Relaxed crystal structures

La4Ir2Te (R-3m), relaxed in r2SCAN+rVV10:
{"group": "R-3m", "cell": {"a": 4.263, "c": 41.786}, "sites": [["La", "6c", 0, 0, 0.1259], ["La", "6c", 0, 0, 0.2804], ["Ir", "6c", 0, 0, 0.4255], ["Te", "3a", 0, 0, 0]]}

La5IrAs4 (I4/m), relaxed in r2SCAN+rVV10:
{"group": "I4/m", "cell": {"a": 9.669, "c": 6.127}, "sites": [["Ir", "2a", 0, 0, 0], ["As", "8h", 0.1991, 0.4035, 0], ["La", "2b", 0, 0, 0.5], ["La", "8h", 0.2911, 0.0963, 0]]}

La2IrTe (R-3m), relaxed in r2SCAN+rVV10:
{"group": "R-3m", "cell": {"a": 4.276, "c": 22.646}, "sites": [["Te", "3a", 0, 0, 0], ["Ir", "3b", 0, 0, 0.5], ["La", "6c", 0, 0, 0.2363]]}

La3IrSb5 (P63/mcm), relaxed in r2SCAN+rVV10:
{"group": "P6_3/mcm", "cell": {"a": 9.437, "c": 6.362}, "sites": [["La", "6g", 0.6195, 0, 0.25], ["Ir", "2b", 0, 0, 0], ["Sb", "6g", 0.2381, 0, 0.25], ["Sb", "4d", "1/3", "2/3", 0]]}

La2IrAs2 (P63/mmc), relaxed in r2SCAN+rVV10:
{"group": "P6_3/mmc", "cell": {"a": 4.266, "c": 15.786}, "sites": [["La", "4f", "1/3", "2/3", 0.1164], ["Ir", "2b", 0, 0, 0.25], ["As", "2a", 0, 0, 0], ["As", "2d", "1/3", "2/3", 0.75]]}

La2IrSi3 (P6/mmm), relaxed in r2SCAN+rVV10:
{"group": "P6/mmm", "cell": {"a": 8.261, "c": 4.373}, "sites": [["La", "1a", 0, 0, 0], ["La", "3f", 0.5, 0, 0], ["Ir", "2d", "1/3", "2/3", 0.5], ["Si", "6m", 0.1671, 0.3342, 0.5]]}

La2IrSi3 (Fmmm), relaxed in r2SCAN+rVV10:
{"group": "Fmmm", "cell": {"a": 8.29, "b": 14.31, "c": 8.744}, "sites": [["La", "8i", 0, 0, 0.2533], ["La", "8f", 0.25, 0.25, 0.25], ["Ir", "8h", 0, 0.3339, 0], ["Si", "8h", 0, 0.1675, 0], ["Si", "16o", 0.2498, 0.0839, 0]]}

La2IrGe3 (Fmmm), relaxed in r2SCAN+rVV10:
{"group": "Fmmm", "cell": {"a": 8.555, "b": 14.714, "c": 8.671}, "sites": [["La", "8i", 0, 0, 0.2558], ["La", "8f", 0.25, 0.25, 0.25], ["Ir", "8h", 0, 0.3351, 0], ["Ge", "8h", 0, 0.1696, 0], ["Ge", "16o", 0.251, 0.0848, 0]]}

La2IrSi3 (C2221), relaxed in r2SCAN+rVV10:
{"group": "C222_1", "cell": {"a": 6.023, "b": 14.305, "c": 5.962}, "sites": [["La", "4b", 0, 0.7479, 0.25], ["La", "4a", 0.7412, 0, 0], ["Ir", "4b", 0, 0.3321, 0.25], ["Si", "4b", 0, 0.1665, 0.25], ["Si", "8c", 0.2432, 0.0846, -0.0082]]}

La2IrSi3 (Fddd), relaxed in r2SCAN+rVV10:
{"group": "Fddd", "origin": 1, "cell": {"a": 8.266, "b": 14.352, "c": 17.485}, "sites": [["La", "16g", 0, 0, 0.1261], ["La", "16g", 0, 0, 0.3745], ["Ir", "16f", 0, 0.3329, 0], ["Si", "16f", 0, 0.1667, 0], ["Si", "32h", 0.2514, 0.0833, 0.0012]]}
